Relaxed structures: GaAs0.6875Sb0.3125/AlAs on AlAs0.75Sb0.25(001)

Each layer is strained to the substrate's lattice, and an alloy is one quasirandom cell.

A superlattice of the two layers (Al24As42Ga24Sb6), relaxed in r2SCAN:
96
Lattice="8.1883 0 0 0 8.1883 0 0 0 34.0247" pbc="T T T"
Ga 0.077 8.185 0.725
Ga 4.011 8.186 0.719
Ga 0.004 4.098 0.825
Ga 4.089 4.096 0.818
As 2.051 4.098 2.227
As 6.137 4.097 2.235
As 2.049 8.184 2.178
Sb 6.135 8.182 2.22
Ga 2.048 2.029 3.593
Ga 2.056 6.16 3.61
Ga 6.139 2.13 3.702
Ga 6.133 6.054 3.719
As 0.033 2.046 5.032
As 4.06 2.047 5.04
As 0.034 6.143 5.041
As 4.061 6.141 5.084
Ga 0.098 4.093 6.397
Ga 3.991 4.07 6.436
Ga 0.009 0.003 6.452
Ga 4.089 0.026 6.487
As 2.03 0.019 7.886
As 6.163 0.031 7.885
As 2.025 4.07 7.882
Sb 6.158 4.08 7.902
Ga 2.043 6.126 9.23
Ga 1.973 2.058 9.326
Ga 6.143 6.253 9.34
Ga 6.244 1.954 9.433
As 0.049 2.045 10.881
Sb 4.071 2.041 10.889
Sb 0.037 6.146 10.875
Sb 4.056 6.142 10.881
Ga 0.12 0.092 12.363
Ga 0.005 4.008 12.407
Ga 4.099 4.089 12.498
Ga 3.961 8.187 12.461
As 2.015 0.019 13.917
Sb 6.159 0.013 13.851
As 2.03 4.074 13.86
As 6.165 4.068 13.868
Ga 2.044 2.065 15.309
Ga 2.019 6.122 15.273
Ga 6.168 6.051 15.327
Ga 6.142 2.125 15.367
As 0.013 2.068 16.737
As 4.079 2.068 16.729
As 0.013 6.117 16.73
As 4.081 6.119 16.68
Al 0.018 4.094 18.135
Al 4.075 4.104 18.114
Al 0 8.186 18.091
Al 4.094 8.177 18.073
As 2.052 4.098 19.525
As 6.135 4.098 19.491
As 2.052 8.183 19.48
As 6.136 8.184 19.476
Al 2.051 2.037 20.886
Al 6.136 2.044 20.875
Al 6.139 6.144 20.882
Al 2.048 6.15 20.894
As 4.096 2.043 22.277
As 8.185 2.043 22.269
As 4.096 6.145 22.28
As 8.185 6.145 22.277
Al 4.095 0 23.671
Al 8.186 0.002 23.667
Al 4.094 4.093 23.666
Al 8.187 4.092 23.662
As 2.045 0.001 25.058
As 6.141 0.001 25.057
As 2.045 4.093 25.058
As 6.141 4.093 25.057
Al 6.14 2.044 26.447
Al 6.141 6.144 26.446
Al 2.046 2.046 26.451
Al 2.045 6.142 26.45
As 4.096 2.043 27.84
As 8.184 2.043 27.84
As 4.096 6.146 27.839
As 8.184 6.146 27.84
Al 4.093 0 29.241
Al 8.187 0.001 29.241
Al 4.101 4.095 29.222
Al 8.178 4.093 29.221
As 2.046 0 30.637
As 6.141 0.001 30.64
As 2.045 4.093 30.587
As 6.14 4.094 30.626
Al 2.047 2.073 31.999
Al 6.14 2.053 32.029
Al 2.045 6.114 31.997
Al 6.141 6.136 32.027
As 0.014 2.072 33.403
As 4.078 2.071 33.398
As 0.014 6.117 33.397
As 4.078 6.116 33.394
